Relaxed surfaces of CrTe (P63/mmc)

Miller indices refer to the conventional cell with roughly a = 4.1 Å, c = 13.1 Å. A slab's termination, or an adsorbate's site, needn't be the most stable one. Unless it was free, the lattice is the bulk crystal's, which may come from another functional.

A (10-10) slab (12 Cr and 12 Te atoms, net moment 48 μB), relaxed in r2SCAN:
24
Lattice="4.0707 0 0 0 13.1797 0 0 0 26.031" pbc="T T F"
Te 2.035 9.885 7.233
Cr 0 8.358 8.477
Cr 0 11.412 8.477
Te 2.035 6.656 9.512
Te 2.035 13.114 9.512
Cr 0 1.574 10.68
Cr 0 5.015 10.68
Te 0 9.885 10.843
Te 2.035 3.295 11.69
Cr 2.035 8.222 11.874
Cr 2.035 11.547 11.874
Te 0 0 13.015
Te 0 6.59 13.015
Cr 2.035 1.632 14.157
Cr 2.035 4.957 14.157
Te 2.035 9.885 14.341
Te 0 3.295 15.188
Cr 0 8.164 15.351
Cr 0 11.605 15.351
Te 2.035 0.066 16.519
Te 2.035 6.524 16.519
Cr 0 1.768 17.554
Cr 0 4.822 17.554
Te 2.035 3.295 18.798

A (10-13) slab (32 Cr and 32 Te atoms, net moment 128 μB), relaxed in r2SCAN with the first 24 atoms held:
64
Lattice="8.1413 0 0 2.0353 16.8983 0 0 0 25.2781" pbc="T T F"
Cr 4.071 0.555 10.599
Cr 8.141 0.555 10.599
Te 2.035 2.561 10.703
Te 6.106 2.561 10.703
Cr 4.071 8.636 11.057
Cr 8.141 8.636 11.057
Te 4.071 5.867 11.848
Te 8.141 5.867 11.848
Cr 4.071 3.097 12.639
Cr 8.141 3.097 12.639
Te 2.035 9.172 12.994
Te 6.106 9.172 12.994
Cr 4.071 11.178 13.097
Cr 8.141 11.178 13.097
Te 2.035 13.213 13.223
Te 6.106 13.213 13.223
Cr 4.071 15.247 13.349
Cr 8.141 15.247 13.349
Te 4.071 0.355 13.452
Te 8.141 0.355 13.452
Cr 2.035 6.43 13.807
Cr 6.106 6.43 13.807
Te 2.035 3.66 14.598
Te 6.106 3.66 14.598
Te 4.069 4.316 7.413
Te 2.033 13.47 7.483
Te 6.107 13.477 7.48
Te 8.14 4.37 7.573
Te 4.07 0.467 7.79
Te 8.141 0.47 7.761
Cr 4.066 15.312 7.758
Cr 8.145 15.315 7.759
Cr 2.029 2.459 7.871
Cr 6.11 2.459 7.87
Cr 2.009 10.898 8.527
Cr 6.132 10.903 8.522
Cr 8.139 6.505 9.128
Te 2.102 8.165 9.088
Te 6.04 8.171 9.091
Cr 2.495 5.119 9.53
Cr 5.642 5.118 9.53
Te 4.071 11.433 10.307
Te 8.141 11.448 10.319
Cr 6.1 13.449 10.331
Cr 2.041 13.451 10.328
Te 4.074 15.417 10.61
Te 8.139 15.413 10.608
Cr 2.011 0.9 15.494
Cr 6.13 0.901 15.494
Cr 2.034 8.928 15.799
Cr 6.108 8.917 15.801
Te 4.068 6.936 15.854
Te 8.144 6.929 15.861
Te 4.094 10.927 15.948
Te 8.118 10.931 15.948
Cr 2.034 12.889 16.045
Cr 6.108 13.003 16.004
Te 3.997 14.879 16.205
Te 8.217 14.883 16.207
Cr 4.072 4.216 16.37
Cr 8.141 4.173 16.372
Te 8.141 1.612 17.222
Te 4.07 1.619 17.292
Cr 6.105 15.884 17.464

A (11-28) slab (36 Cr and 36 Te atoms, net moment 144 μB), relaxed in r2SCAN:
72
Lattice="7.0506 0 0 0 20.9483 0 0 0 24.5521" pbc="T T F"
Te 2.078 3.165 7.102
Te 4.973 13.639 7.102
Te 7.048 8.372 7.22
Te 0.003 18.846 7.22
Cr 0.981 0.535 7.389
Cr 6.07 11.009 7.389
Cr 1.098 5.757 7.469
Cr 5.953 16.231 7.469
Te 5.695 1.549 8.362
Te 1.355 12.023 8.362
Cr 4.365 4.021 8.45
Te 3.478 6.746 8.481
Cr 2.232 9.319 8.534
Cr 2.686 14.495 8.45
Te 3.573 17.22 8.481
Cr 4.818 19.793 8.534
Cr 1.066 2.557 9.662
Te 6.758 5.067 9.735
Cr 5.83 7.773 9.69
Te 4.622 10.375 9.653
Cr 5.985 13.031 9.662
Te 0.293 15.541 9.735
Cr 1.22 18.247 9.69
Te 2.429 20.849 9.653
Cr 4.75 0.959 10.943
Cr 2.25 6.182 10.933
Cr 2.301 11.433 10.943
Cr 4.8 16.656 10.933
Te 3.399 3.527 11.099
Te 1.084 8.799 11.093
Te 3.652 14.001 11.099
Te 5.967 19.273 11.093
Cr 5.746 9.81 12.225
Cr 1.305 20.284 12.225
Te 0 1.964 12.276
Cr 5.746 4.593 12.327
Te 4.604 7.201 12.276
Te 0 12.438 12.276
Cr 1.305 15.067 12.327
Te 2.447 17.675 12.276
Te 3.652 0.401 13.453
Te 1.084 5.603 13.459
Te 3.399 10.876 13.453
Te 5.967 16.078 13.459
Cr 2.301 2.969 13.609
Cr 2.25 8.22 13.619
Cr 4.75 13.444 13.609
Cr 4.8 18.694 13.619
Te 6.758 9.336 14.817
Te 0.293 19.81 14.817
Cr 5.985 1.371 14.89
Te 4.622 4.027 14.9
Cr 5.83 6.629 14.862
Cr 1.066 11.845 14.89
Te 2.429 14.501 14.9
Cr 1.22 17.103 14.862
Cr 2.232 5.083 16.018
Cr 4.818 15.557 16.018
Te 3.478 7.656 16.071
Cr 4.365 10.381 16.102
Te 3.573 18.131 16.071
Cr 2.686 20.855 16.102
Te 1.355 2.379 16.19
Te 5.695 12.853 16.19
Cr 1.098 8.645 17.083
Cr 5.953 19.119 17.083
Cr 6.07 3.393 17.163
Cr 0.981 13.867 17.163
Te 7.048 6.03 17.332
Te 0.003 16.505 17.332
Te 4.973 0.763 17.45
Te 2.078 11.237 17.45

A (10-14) slab (20 Cr and 20 Te atoms, net moment 80 μB), relaxed in r2SCAN:
40
Lattice="4.0707 0 0 0 19.3015 0 0 0 25.5136" pbc="T T F"
Te 0 0.538 7.15
Cr 2.035 2.351 7.699
Cr 0 17.057 7.783
Te 0 4.462 7.979
Te 0 14.22 7.995
Cr 2.035 6.479 8.414
Cr 0 11.385 8.503
Te 0 8.518 8.575
Te 2.035 17.377 9.598
Cr 0 0.077 9.912
Cr 2.035 14.453 9.864
Te 2.035 11.53 10.397
Te 2.035 1.981 10.509
Cr 0 3.988 10.745
Cr 2.035 8.721 10.656
Te 2.035 5.937 11.209
Te 0 14.664 11.895
Cr 0 11.843 12.333
Cr 2.035 16.642 12.288
Te 0 9 12.757
Te 0 18.65 12.757
Cr 2.035 1.357 13.225
Cr 0 6.156 13.18
Te 0 3.335 13.619
Te 2.035 12.062 14.305
Cr 0 14.011 14.769
Cr 2.035 9.278 14.858
Te 2.035 16.019 15.005
Te 2.035 6.469 15.116
Cr 2.035 3.546 15.649
Cr 0 17.922 15.601
Te 2.035 0.622 15.916
Te 0 9.481 16.939
Cr 0 6.614 17.011
Cr 2.035 11.52 17.1
Te 0 3.779 17.518
Te 0 13.537 17.534
Cr 0 0.942 17.73
Cr 2.035 15.648 17.814
Te 0 17.461 18.364
